Relaxed structures: P-62m TaN(10-10) on R-3m Ba3P2O8(01-15)

4 cells of TaN(10-10) on 1 of Ba3P2O8(01-15), with [0001] along [2-1-10]; the film is strained by +2.5% and −4.0% in the plane and +0.1% along its normal. The learned potential PET-MAD placed the film on the substrate, for up to three pairs of terminations. DFT then relaxed up to 6 Å on each side of the interface, with the rest of the substrate held and the rest of the film rigid, and the same atoms of each slab alone.

The interface (18 Ba, 36 N, 48 O, 12 P and 36 Ta atoms), relaxed in r2SCAN+rVV10:
150
Lattice="5.575 0 0 -2.7875 10.644 0 0 0 44.8" pbc="T T F"
O 0.42 1.7 6.625
O 1.255 5.199 6.719
O -1.325 5.094 6.856
O 2.864 9.874 7.245
Ba 2.609 3.121 7.552
P -0.002 5.345 7.576
P 0.131 0.714 7.736
Ba 2.802 7.083 7.796
Ba 0.064 9.55 7.77
O -0.024 6.863 8.043
O 4.357 1.027 8.468
O 1.304 0.859 8.776
O 0.115 4.442 8.829
O 2.803 5.55 9.863
O -1.509 8.718 9.887
O 1.534 8.732 9.862
O 2.787 3.064 10.34
Ba -0.016 2.567 10.635
P 2.796 8.924 10.747
Ba 0.005 6.67 10.834
P 2.788 4.487 10.968
Ba 2.78 0.219 11.053
O 2.779 10.374 11.299
O 1.528 4.659 11.857
O 4.047 4.659 11.857
O 2.788 7.915 11.902
O 1.528 1.723 13.026
O 4.047 1.723 13.026
O 0 9.111 12.98
O 0 6.659 13.589
P 2.787 1.925 13.903
Ba 2.787 6.189 13.896
Ba 2.788 10.338 14.022
Ba 0 3.843 14.147
P 0 8.106 14.14
O 2.787 3.372 14.454
O -1.26 8.309 15.017
O 1.26 8.309 15.017
O 2.788 0.921 15.063
O 0 2.117 16.141
O -1.26 5.373 16.186
O 1.26 5.373 16.186
O 2.787 10.309 16.749
P 0 5.575 17.063
Ba 0 9.839 17.056
Ba 2.788 3.344 17.182
P 0 1.112 17.301
Ba 2.787 7.493 17.308
O 0 7.022 17.615
O 1.26 1.315 18.178
O 4.315 1.315 18.178
O 0 4.571 18.223
O 2.787 5.767 19.301
O -1.528 9.023 19.347
O 1.528 9.023 19.347
O 2.787 3.277 19.897
Ba 0 6.893 20.24
P 2.787 9.219 20.233
Ba 0 2.828 20.311
P 2.787 4.73 20.436
Ba 2.787 0.474 20.543
O 2.788 10.641 20.85
O 1.515 4.931 21.293
O 4.06 4.931 21.293
O 2.787 8.181 21.366
O 1.52 2.007 22.605
O 4.055 2.007 22.605
O 0 9.503 22.774
O 0 6.936 22.923
Ba 2.788 6.421 23.211
P 2.787 2.435 23.355
O 2.787 3.918 23.712
P -0.001 8.281 23.666
Ba 2.787 10.522 23.829
Ba 0 4.303 24.03
O -1.282 8.268 24.559
O 1.281 8.268 24.559
O 2.787 1.721 24.761
Ta 1.379 1.959 26.45
N -1.39 5.458 26.376
N 1.388 5.457 26.377
N 1.373 0.022 26.509
N 4.2 0.024 26.509
Ta 4.194 1.959 26.45
Ta -1.386 7.424 26.48
Ta 1.385 7.426 26.477
Ta -0.001 4.831 27.811
Ta 2.787 4.834 27.811
Ta -0.001 10.145 27.91
Ta 2.787 10.158 27.932
N 1.397 3.192 28.109
N 4.177 3.193 28.109
N -1.395 8.511 28.195
N 1.394 8.511 28.194
N -1.394 5.849 29.127
N 1.394 5.848 29.127
N 1.401 0.557 29.193
N 4.174 0.558 29.193
Ta 0 2.178 29.385
Ta 2.787 2.178 29.394
Ta 0 7.454 29.417
Ta 2.788 7.454 29.417
N 1.393 2.764 30.907
N 4.182 2.764 30.907
Ta 1.393 4.821 30.898
Ta 4.179 4.821 30.898
N -1.394 8.064 30.915
N 1.393 8.064 30.915
Ta -1.395 10.136 30.922
Ta 1.393 10.136 30.922
Ta 0 2.168 32.415
Ta 2.788 2.168 32.415
Ta 0 7.49 32.415
Ta 2.788 7.49 32.415
N 1.393 0.546 32.67
N 4.181 0.546 32.67
N -1.394 5.868 32.67
N 1.393 5.868 32.67
N 1.394 3.207 33.658
N 4.182 3.207 33.658
N -1.393 8.529 33.658
N 1.394 8.529 33.658
Ta 0 4.82 33.918
Ta 2.787 4.82 33.918
Ta 0 10.142 33.918
Ta 2.787 10.142 33.918
N 1.394 0.084 35.434
N 4.181 0.084 35.434
Ta 1.395 2.148 35.4
Ta 4.183 2.148 35.4
N -1.394 5.406 35.434
N 1.394 5.406 35.434
Ta -1.393 7.47 35.4
Ta 1.395 7.47 35.4
Ta 0.002 4.771 36.926
Ta 2.79 4.771 36.926
Ta 0.002 10.093 36.926
Ta 2.79 10.093 36.926
N 1.395 3.161 37.259
N 4.182 3.161 37.259
N -1.393 8.483 37.259
N 1.395 8.483 37.259
N 1.396 0.444 38.201
N 4.183 0.444 38.201
Ta -0.002 1.94 38.227
Ta 2.786 1.94 38.227
N -1.392 5.766 38.201
N 1.396 5.766 38.201
Ta -0.002 7.262 38.227
Ta 2.786 7.262 38.227

The strained slab of P-62m TaN(10-10) alone (36 N and 36 Ta atoms), relaxed in r2SCAN+rVV10:
72
Lattice="5.575 0 0 -2.7875 10.644 0 0 0 25.6" pbc="T T F"
Ta 1.392 2.021 6.9
Ta 4.18 2.021 6.9
Ta -1.395 7.342 6.9
Ta 1.392 7.342 6.9
N 1.392 0.109 6.985
N 4.18 0.109 6.985
N -1.395 5.43 6.985
N 1.392 5.43 6.985
Ta -0.002 4.827 8.365
Ta 2.785 4.827 8.365
Ta -0.002 10.149 8.365
Ta 2.785 10.149 8.365
N 1.392 3.156 8.592
N 4.179 3.156 8.592
N -1.396 8.478 8.592
N 1.391 8.478 8.592
N 1.392 0.523 9.669
N 4.18 0.523 9.669
N -1.395 5.845 9.669
N 1.392 5.845 9.669
Ta -0.001 2.138 9.881
Ta 2.786 2.138 9.881
Ta -0.001 7.46 9.881
Ta 2.786 7.46 9.881
N 1.392 2.733 11.39
N 4.18 2.733 11.39
Ta 1.391 4.797 11.402
Ta 4.179 4.797 11.402
N -1.395 8.055 11.39
N 1.392 8.055 11.39
Ta -1.396 10.119 11.402
Ta 1.391 10.119 11.402
Ta -0.002 2.152 12.899
Ta 2.786 2.152 12.899
Ta -0.002 7.474 12.899
Ta 2.786 7.474 12.899
N 1.392 0.529 13.154
N 4.179 0.529 13.154
N -1.396 5.851 13.154
N 1.392 5.851 13.154
N 1.392 3.19 14.142
N 4.18 3.19 14.142
N -1.395 8.512 14.142
N 1.392 8.512 14.142
Ta -0.002 4.804 14.401
Ta 2.786 4.804 14.401
Ta -0.002 10.126 14.401
Ta 2.786 10.126 14.401
N 1.392 0.067 15.918
N 4.179 0.067 15.918
Ta 1.393 2.132 15.883
Ta 4.181 2.132 15.883
N -1.396 5.389 15.918
N 1.392 5.389 15.918
Ta -1.394 7.454 15.883
Ta 1.393 7.454 15.883
Ta 0.001 4.754 17.41
Ta 2.788 4.754 17.41
Ta 0.001 10.076 17.41
Ta 2.788 10.076 17.41
N 1.393 3.145 17.742
N 4.18 3.145 17.742
N -1.395 8.467 17.742
N 1.393 8.467 17.742
N 1.394 0.427 18.684
N 4.182 0.427 18.684
Ta -0.003 1.923 18.71
Ta 2.784 1.923 18.71
N -1.393 5.75 18.684
N 1.394 5.75 18.684
Ta -0.003 7.245 18.71
Ta 2.784 7.245 18.71

The interface (18 Ba, 36 N, 48 O, 12 P and 36 Ta atoms), relaxed in r2SCAN+rVV10:
150
Lattice="5.575 0 0 -2.7875 10.644 0 0 0 46.08" pbc="T T F"
O 0.42 1.7 7.038
O 1.255 5.199 7.131
O -1.325 5.094 7.269
O 2.864 9.874 7.657
Ba 2.609 3.121 7.964
P -0.002 5.345 7.989
P 0.131 0.714 8.149
Ba 2.802 7.083 8.209
Ba 0.064 9.55 8.182
O -0.024 6.863 8.456
O 4.357 1.027 8.88
O 1.304 0.859 9.188
O 0.115 4.442 9.241
O 2.803 5.55 10.275
O -1.509 8.718 10.299
O 1.534 8.732 10.274
O 2.787 3.064 10.753
Ba -0.016 2.567 11.047
Ba 0.005 6.67 11.246
P 2.796 8.924 11.159
P 2.788 4.487 11.381
Ba 2.78 0.219 11.466
O 2.779 10.374 11.711
O 1.528 4.659 12.269
O 4.047 4.659 12.269
O 2.788 7.915 12.315
O 1.528 1.723 13.438
O 4.047 1.723 13.438
O 0 9.111 13.393
O 0 6.659 14.001
P 2.787 1.925 14.315
Ba 2.787 6.189 14.308
Ba 2.788 10.338 14.434
Ba 0 3.843 14.559
P 0 8.106 14.553
O 2.787 3.372 14.867
O -1.26 8.309 15.43
O 1.26 8.309 15.43
O 2.788 0.921 15.475
O 0 2.117 16.553
O -1.26 5.373 16.599
O 1.26 5.373 16.599
O 2.787 10.309 17.162
P 0 5.575 17.476
Ba 0 9.839 17.469
Ba 2.788 3.344 17.594
P 0 1.112 17.713
Ba 2.787 7.493 17.72
O 0 7.022 18.027
O 1.26 1.315 18.59
O 4.315 1.315 18.59
O 0 4.571 18.635
O 2.787 5.767 19.713
O -1.528 9.023 19.759
O 1.528 9.023 19.759
O 2.788 3.258 20.313
P 2.788 9.239 20.634
Ba 0 2.838 20.715
Ba 0 6.89 20.677
P 2.787 4.721 20.84
Ba 2.788 0.47 21.008
O 0 0.032 21.223
O 1.504 4.92 21.675
O 4.071 4.92 21.675
O 2.788 8.245 21.806
O 1.53 1.9 23.16
O 4.048 1.904 23.158
O 0.002 9.45 23.323
O 0.002 6.897 23.377
Ba 2.789 6.41 23.616
P 2.788 2.441 23.858
O 2.786 3.954 23.935
Ba 2.788 10.384 24.099
P 0.002 8.201 24.194
Ba 0 4.103 24.476
O -1.26 8.156 25.106
O 1.265 8.156 25.105
O 2.791 2.037 25.374
N 2.79 5.634 26.639
N 0.003 5.691 26.581
N 2.792 0.043 26.775
N 0.005 0.113 26.775
Ta 1.381 1.558 26.969
Ta 4.202 1.558 26.97
Ta -1.435 7.087 26.957
Ta 1.44 7.087 26.956
Ta 0.003 4.482 28.27
Ta 2.791 4.465 28.293
N 0.004 2.394 28.38
N 2.791 2.406 28.364
N 0.003 7.694 28.409
N 2.791 7.688 28.453
Ta 0.003 9.748 28.455
Ta 2.79 9.747 28.466
Ta 1.398 1.831 29.894
Ta 4.185 1.831 29.894
Ta -1.387 7.113 29.927
Ta 1.395 7.113 29.928
N 0.004 5.478 30.106
N 2.792 5.478 30.116
N 0.004 0.211 30.187
N 2.791 0.217 30.188
N 0.004 2.863 31.15
N 2.792 2.865 31.149
N 0.004 8.18 31.157
N 2.792 8.176 31.163
Ta 1.397 4.47 31.387
Ta 4.186 4.47 31.387
Ta -1.391 9.797 31.405
Ta 1.398 9.797 31.405
Ta 0.005 1.794 32.903
Ta 2.792 1.794 32.903
N 0.003 5.071 32.906
N 2.79 5.071 32.906
Ta 0.005 7.116 32.903
Ta 2.792 7.116 32.903
N 0.003 10.393 32.906
N 2.79 10.393 32.906
Ta 1.397 4.473 34.415
Ta 4.184 4.473 34.415
Ta -1.391 9.795 34.415
Ta 1.397 9.795 34.415
N 0.003 2.856 34.647
N 2.791 2.856 34.647
N 0.003 8.178 34.647
N 2.791 8.178 34.647
N 0.004 0.189 35.674
N 2.791 0.189 35.674
N 0.004 5.511 35.674
N 2.791 5.511 35.674
Ta 1.397 1.808 35.884
Ta 4.185 1.808 35.884
Ta -1.39 7.13 35.884
Ta 1.397 7.13 35.884
N 0.003 2.379 37.419
N 2.79 2.379 37.419
Ta 0.005 4.428 37.434
Ta 2.793 4.428 37.434
N 0.003 7.701 37.419
N 2.79 7.701 37.419
Ta 0.005 9.75 37.434
Ta 2.793 9.75 37.434
Ta 1.397 1.549 38.774
Ta 4.185 1.549 38.774
Ta -1.39 6.871 38.774
Ta 1.397 6.871 38.774
N 0.005 0.165 39.084
N 2.792 0.165 39.084
N 0.005 5.487 39.084
N 2.792 5.487 39.084

The strained slab of P-62m TaN(10-10) alone (36 N and 36 Ta atoms), relaxed in r2SCAN+rVV10:
72
Lattice="5.575 0 0 -2.7875 10.644 0 0 0 25.6" pbc="T T F"
N 0.003 0.271 6.577
N 2.791 0.271 6.577
N 0.003 5.593 6.577
N 2.791 5.593 6.577
Ta 1.399 1.612 6.92
Ta 4.187 1.613 6.92
Ta -1.389 6.935 6.92
Ta 1.399 6.935 6.92
Ta 0.006 4.46 8.241
Ta 2.794 4.46 8.241
Ta 0.006 9.782 8.241
Ta 2.794 9.782 8.241
N 0.006 2.418 8.324
N 2.794 2.418 8.324
N 0.006 7.74 8.324
N 2.794 7.74 8.324
Ta 1.4 1.829 9.816
Ta 4.188 1.829 9.816
Ta -1.387 7.151 9.816
Ta 1.4 7.151 9.816
N 0.007 0.188 10.029
N 2.794 0.188 10.028
N 0.007 5.51 10.029
N 2.794 5.51 10.029
N 0.007 2.876 11.055
N 2.795 2.876 11.055
N 0.007 8.198 11.055
N 2.795 8.198 11.055
Ta 1.4 4.485 11.286
Ta 4.188 4.485 11.286
Ta -1.388 9.807 11.286
Ta 1.4 9.807 11.286
Ta 0.007 1.808 12.797
Ta 2.795 1.808 12.797
N 0.005 5.084 12.8
N 2.793 5.084 12.8
Ta 0.007 7.13 12.797
Ta 2.795 7.13 12.797
N 0.005 10.406 12.8
N 2.793 10.406 12.8
Ta 1.4 4.487 14.309
Ta 4.187 4.487 14.309
Ta -1.388 9.809 14.309
Ta 1.4 9.809 14.309
N 0.006 2.869 14.541
N 2.793 2.869 14.541
N 0.006 8.191 14.541
N 2.793 8.191 14.541
N 0.006 0.202 15.568
N 2.794 0.202 15.568
N 0.006 5.524 15.568
N 2.794 5.524 15.568
Ta 1.4 1.822 15.778
Ta 4.187 1.822 15.778
Ta -1.388 7.144 15.778
Ta 1.4 7.144 15.778
N 0.005 2.392 17.312
N 2.793 2.392 17.312
Ta 0.008 4.442 17.328
Ta 2.795 4.442 17.328
N 0.005 7.714 17.312
N 2.793 7.714 17.312
Ta 0.008 9.764 17.328
Ta 2.795 9.764 17.328
Ta 1.4 1.562 18.668
Ta 4.188 1.562 18.668
Ta -1.388 6.884 18.668
Ta 1.4 6.884 18.668
N 0.008 0.179 18.978
N 2.795 0.179 18.978
N 0.008 5.501 18.978
N 2.795 5.501 18.978

The interface (18 Ba, 36 N, 48 O, 12 P and 36 Ta atoms), relaxed in r2SCAN+rVV10:
150
Lattice="5.575 0 0 -2.7875 10.644 0 0 0 44.8" pbc="T T F"
O 0.42 1.7 6.558
O 1.255 5.199 6.651
O -1.325 5.094 6.788
O 2.864 9.874 7.177
Ba 2.609 3.121 7.484
P -0.002 5.345 7.508
P 0.131 0.714 7.668
Ba 2.802 7.083 7.728
Ba 0.064 9.55 7.702
O -0.024 6.863 7.975
O 4.357 1.027 8.4
O 1.304 0.859 8.708
O 0.115 4.442 8.761
O 2.803 5.55 9.795
O -1.509 8.718 9.818
O 1.534 8.732 9.794
O 2.787 3.064 10.272
Ba -0.016 2.567 10.567
P 2.796 8.924 10.679
Ba 0.005 6.67 10.766
P 2.788 4.487 10.9
Ba 2.78 0.219 10.985
O 2.779 10.374 11.231
O 1.528 4.659 11.789
O 4.047 4.659 11.789
O 2.788 7.915 11.834
O 0 9.111 12.912
O 1.528 1.723 12.958
O 4.047 1.723 12.958
O 0 6.659 13.521
P 2.787 1.925 13.835
Ba 2.787 6.189 13.828
Ba 2.788 10.338 13.954
Ba 0 3.843 14.079
P 0 8.106 14.072
O 2.787 3.372 14.386
O -1.26 8.309 14.949
O 1.26 8.309 14.949
O 2.788 0.921 14.995
O 0 2.117 16.073
O -1.26 5.373 16.118
O 1.26 5.373 16.118
O 2.787 10.309 16.681
P 0 5.575 16.995
Ba 0 9.839 16.988
Ba 2.788 3.344 17.114
P 0 1.112 17.233
Ba 2.787 7.493 17.239
O 0 7.022 17.547
O 1.26 1.315 18.109
O 4.315 1.315 18.109
O 0 4.571 18.155
O 2.787 5.767 19.233
O -1.528 9.023 19.279
O 1.528 9.023 19.279
O 2.787 3.275 19.828
Ba 0 2.843 20.218
Ba 0 6.908 20.223
P 2.787 9.239 20.152
P 2.787 4.731 20.369
Ba 2.788 0.483 20.469
O 0 0.032 20.74
O 1.512 4.926 21.224
O 4.062 4.926 21.224
O 2.788 8.244 21.324
O 1.525 1.97 22.544
O 4.05 1.97 22.544
O 0 9.482 22.749
O 0 6.936 22.944
Ba 2.787 6.459 23.164
P 2.787 2.41 23.3
O 2.787 3.897 23.619
Ba 2.788 10.428 23.565
P 0 8.287 23.705
Ba 0 4.104 23.898
O -1.27 8.287 24.595
O 1.27 8.288 24.595
O 2.788 1.69 24.706
Ta 1.374 1.625 26.385
Ta 4.202 1.625 26.384
N 0.001 5.395 26.414
Ta -1.422 6.981 26.394
Ta 1.423 6.983 26.393
N -0.001 0.093 26.524
N 2.788 5.435 26.535
N 2.788 0.053 26.58
N 2.788 2.794 27.445
N 0 2.767 27.485
N 0 8.17 27.452
N 2.788 8.158 27.475
Ta 1.391 4.374 27.735
Ta 4.185 4.375 27.736
Ta -1.384 9.724 27.81
Ta 1.384 9.723 27.81
Ta 2.787 1.752 29.244
N 0 4.994 29.241
Ta 0 7.069 29.211
Ta 2.787 7.065 29.241
Ta 0 1.745 29.276
N 2.788 4.987 29.251
N 0.001 10.326 29.298
N 2.788 10.327 29.294
Ta 1.394 4.406 30.758
Ta 4.182 4.406 30.758
Ta -1.393 9.721 30.784
Ta 1.394 9.72 30.784
N 0 2.801 31.024
N 2.788 2.793 31.013
N 0 8.098 31.007
N 2.788 8.101 31.015
N 0.001 0.125 32.008
N 2.788 0.125 32.008
N 0.001 5.447 32.008
N 2.788 5.447 32.008
Ta 1.394 1.747 32.262
Ta 4.182 1.747 32.262
Ta -1.393 7.069 32.262
Ta 1.394 7.069 32.262
N 0 2.337 33.775
N 2.788 2.337 33.775
Ta 0.002 4.383 33.751
Ta 2.789 4.383 33.751
N 0 7.659 33.775
N 2.788 7.659 33.775
Ta 0.002 9.704 33.751
Ta 2.789 9.704 33.751
Ta 1.395 1.734 35.274
Ta 4.182 1.734 35.274
Ta -1.393 7.056 35.274
Ta 1.395 7.056 35.274
N 0.001 0.111 35.482
N 2.789 0.111 35.482
N 0.001 5.433 35.482
N 2.789 5.433 35.482
N 0.003 2.755 36.58
N 2.79 2.755 36.58
N 0.003 8.077 36.58
N 2.79 8.077 36.58
Ta 1.396 4.428 36.794
Ta 4.184 4.428 36.794
Ta -1.391 9.75 36.794
Ta 1.396 9.75 36.794
N 0 5.063 38.181
N 2.787 5.063 38.181
N 0 10.385 38.181
N 2.787 10.385 38.181
Ta 0.009 1.63 38.271
Ta 2.797 1.63 38.271
Ta 0.009 6.952 38.271
Ta 2.797 6.952 38.271

The strained slab of P-62m TaN(10-10) alone (36 N and 36 Ta atoms), relaxed in r2SCAN+rVV10:
72
Lattice="5.575 0 0 -2.7875 10.644 0 0 0 25.6" pbc="T T F"
Ta 1.394 1.658 6.852
Ta 4.181 1.658 6.852
Ta -1.394 6.98 6.852
Ta 1.394 6.98 6.852
N 0 0.157 6.985
N 2.788 0.157 6.985
N 0 5.479 6.985
N 2.788 5.479 6.985
N 0 2.861 7.871
N 2.788 2.861 7.871
N 0 8.183 7.871
N 2.788 8.183 7.871
Ta 1.394 4.431 8.211
Ta 4.181 4.431 8.211
Ta -1.394 9.753 8.211
Ta 1.394 9.753 8.211
Ta 0 1.798 9.681
Ta 2.787 1.798 9.681
N 0 5.053 9.709
N 2.788 5.053 9.709
Ta 0 7.12 9.681
Ta 2.787 7.12 9.681
N 0 10.375 9.709
N 2.788 10.375 9.709
Ta 1.394 4.447 11.209
Ta 4.181 4.447 11.209
Ta -1.394 9.769 11.209
Ta 1.394 9.769 11.209
N 0 2.83 11.454
N 2.788 2.83 11.454
N 0 8.152 11.454
N 2.787 8.152 11.454
N 0 0.167 12.448
N 2.788 0.167 12.448
N 0 5.489 12.448
N 2.788 5.489 12.448
Ta 1.394 1.789 12.703
Ta 4.181 1.789 12.703
Ta -1.394 7.111 12.703
Ta 1.394 7.111 12.703
N 0 2.379 14.216
N 2.788 2.379 14.216
Ta 0.002 4.425 14.191
Ta 2.789 4.425 14.191
N 0 7.701 14.216
N 2.788 7.701 14.216
Ta 0.002 9.747 14.191
Ta 2.789 9.747 14.191
Ta 1.395 1.776 15.714
Ta 4.182 1.776 15.714
Ta -1.393 7.098 15.714
Ta 1.395 7.098 15.714
N 0.001 0.153 15.923
N 2.788 0.153 15.923
N 0.001 5.475 15.923
N 2.788 5.475 15.923
N 0.002 2.798 17.021
N 2.79 2.798 17.021
N 0.003 8.12 17.021
N 2.79 8.12 17.021
Ta 1.396 4.471 17.235
Ta 4.183 4.471 17.235
Ta -1.392 9.793 17.235
Ta 1.396 9.793 17.235
N 0 5.105 18.621
N 2.787 5.105 18.621
N 0 10.427 18.621
N 2.787 10.427 18.621
Ta 0.009 1.673 18.712
Ta 2.797 1.673 18.712
Ta 0.009 6.995 18.712
Ta 2.797 6.995 18.712
